Relaxed point defects in Cs2PdTe2 (Pmmn)

Each is one defect in a periodic cell, named by the atoms that it adds and removes. Nearby atoms may have rearranged, and its site needn't be the most stable one. Unless it was free, the lattice is the bulk crystal's, which may come from another functional.

One interstitial H atom (Cs20HPd10Te20, charge +1), loosely relaxed in r2SCAN+rVV10:
51
Lattice="8.317 0 -8.146 0 -11.0185 4.073 -8.317 0 -12.2189" pbc="T T T"
Te -0.346 -2.703 -17.955
Pd -2.068 -2.724 -15.91
Cs 2.13 -0.66 -15.83
Te 0.278 -8.186 -14.757
Te -0.356 -2.786 -13.893
Te -3.787 -2.729 -13.898
H 1.067 -9.352 -13.497
Cs -2.142 -10.46 -12.596
Pd 2.05 -8.29 -12.635
Cs -2.155 -6.016 -12.575
Cs -6.205 -0.581 -11.86
Cs -6.247 -4.921 -11.84
Cs 2.076 -4.889 -11.82
Pd -2.068 -2.74 -11.837
Cs 2.083 -0.544 -11.812
Te 0.358 -8.248 -10.575
Te 3.74 -8.225 -10.608
Te -4.523 -8.244 -10.528
Te 4.537 -2.756 -9.81
Te -3.782 -2.726 -9.818
Te -0.361 -2.732 -9.809
Pd 2.076 -8.24 -8.552
Cs 6.247 -6.042 -8.563
Cs -2.046 -10.471 -8.53
Pd -6.236 -8.251 -8.535
Cs -2.051 -6.021 -8.52
Cs -6.178 -4.91 -7.787
Pd -2.074 -2.729 -7.755
Pd 6.251 -2.744 -7.751
Cs 2.086 -0.541 -7.762
Cs 2.093 -4.923 -7.745
Te -4.482 -8.275 -6.49
Te 3.794 -8.251 -6.515
Te 0.387 -8.241 -6.488
Te -3.78 -2.74 -5.728
Te -0.352 -2.725 -5.743
Te 4.525 -2.719 -5.742
Cs 6.169 -10.497 -4.517
Cs -2.027 -10.45 -4.461
Pd 2.1 -8.241 -4.468
Cs -2.032 -6.029 -4.471
Cs 6.144 -5.984 -4.507
Cs 2.076 -4.921 -3.686
Pd -2.063 -2.734 -3.681
Cs 2.057 -0.538 -3.695
Te 0.391 -8.238 -2.405
Te 3.812 -8.247 -2.41
Te -0.353 -2.737 -1.663
Cs -2.067 -10.449 -0.416
Pd 2.103 -8.231 -0.388
Te 0.378 -8.212 1.667

One interstitial H atom (Cs20HPd10Te20, charge -1), relaxed in r2SCAN+rVV10:
51
Lattice="8.317 0 -8.146 0 -11.0185 4.073 -8.317 0 -12.2189" pbc="T T T"
Te -0.352 -2.789 -17.926
Pd -2.065 -2.818 -15.862
Cs 2.002 -0.536 -15.835
Te 0.436 -8.318 -14.672
Te -3.797 -2.921 -13.855
Te -0.344 -2.961 -13.845
Cs -2.03 -6.237 -12.653
Cs -2.011 -10.453 -12.648
Pd 1.883 -8.298 -12.427
Cs -6.234 -5.027 -11.787
Pd -2.082 -2.886 -11.789
Cs -6.219 -0.553 -11.808
Cs 2.1 -0.536 -11.796
Cs 2.013 -5.048 -11.734
Te -4.538 -8.322 -10.678
Te 3.746 -8.291 -10.486
Te 0.131 -8.3 -10.346
Te 4.496 -2.772 -9.77
Te -3.82 -2.703 -9.786
Te -0.365 -2.613 -9.776
Pd -6.239 -8.315 -8.685
Cs -1.926 -10.72 -8.608
Cs 6.233 -6.106 -8.566
Cs -1.931 -5.863 -8.625
Pd 2.015 -8.262 -8.493
Cs -6.18 -5.05 -7.732
Cs 2.097 -4.964 -7.701
Pd 6.227 -2.775 -7.716
Pd -2.101 -2.658 -7.72
Cs 2.033 -0.551 -7.686
Te -4.135 -8.297 -7.152
Te 3.787 -8.275 -6.479
Te 0.32 -8.251 -6.444
Te -3.831 -2.762 -5.703
Te -0.387 -2.795 -5.699
Te 4.521 -2.749 -5.685
H -5.214 -8.293 -5.332
Cs -2.28 -10.345 -4.562
Cs -2.282 -6.148 -4.556
Cs 6.221 -10.459 -4.469
Pd 2.061 -8.295 -4.464
Cs 6.231 -6.133 -4.448
Cs 2.022 -5.023 -3.657
Pd -2.103 -2.797 -3.646
Cs 2.082 -0.59 -3.626
Te 0.245 -8.286 -2.496
Te 3.779 -8.321 -2.404
Te -0.376 -2.791 -1.629
Pd 1.977 -8.316 -0.453
Cs -2.077 -10.476 -0.435
Te 0.265 -8.311 1.624

One interstitial H atom (Cs20HPd10Te20, atomic moments summing to 0.7 μB), loosely relaxed in r2SCAN+rVV10:
51
Lattice="8.317 0 -8.146 0 -11.0185 4.073 -8.317 0 -12.2189" pbc="T T T"
Te -0.353 -2.707 -17.95
Pd -2.076 -2.702 -15.903
Cs 2.137 -0.601 -15.84
Te 0.154 -8.232 -14.993
Te -3.795 -2.754 -13.888
Te -0.352 -2.797 -13.893
H 1.054 -9.011 -13.481
Cs -2.033 -10.411 -12.639
Cs -2.072 -6.07 -12.608
Pd 2.185 -8.338 -12.532
Cs 2.075 -5 -11.816
Cs -6.216 -4.918 -11.825
Pd -2.069 -2.769 -11.835
Cs -6.227 -0.554 -11.829
Cs 2.077 -0.54 -11.833
Te -4.482 -8.253 -10.57
Te 0.363 -8.293 -10.542
Te 3.891 -8.229 -10.442
Te 4.521 -2.777 -9.813
Te -3.784 -2.736 -9.814
Te -0.358 -2.737 -9.809
Pd -6.225 -8.256 -8.601
Cs -2.057 -10.483 -8.534
Pd 2.08 -8.247 -8.522
Cs -2.048 -6.062 -8.53
Cs 6.311 -6.006 -8.528
Cs -6.196 -4.941 -7.773
Pd -2.074 -2.74 -7.752
Cs 2.038 -0.528 -7.762
Cs 2.102 -4.943 -7.746
Pd 6.24 -2.724 -7.75
Te -4.492 -8.307 -6.533
Te 0.37 -8.26 -6.466
Te 3.792 -8.238 -6.501
Te -3.788 -2.766 -5.727
Te -0.354 -2.754 -5.734
Te 4.511 -2.659 -5.739
Cs 6.081 -10.515 -4.559
Pd 2.101 -8.238 -4.456
Cs -2.115 -6.082 -4.475
Cs 6.071 -5.933 -4.535
Cs -2.096 -10.431 -4.45
Cs 2.045 -4.926 -3.679
Pd -2.069 -2.767 -3.678
Cs 2.082 -0.511 -3.673
Te 0.369 -8.236 -2.411
Te 3.823 -8.242 -2.409
Te -0.353 -2.723 -1.657
Cs -2.013 -10.478 -0.375
Pd 2.094 -8.217 -0.401
Te 0.356 -8.202 1.644
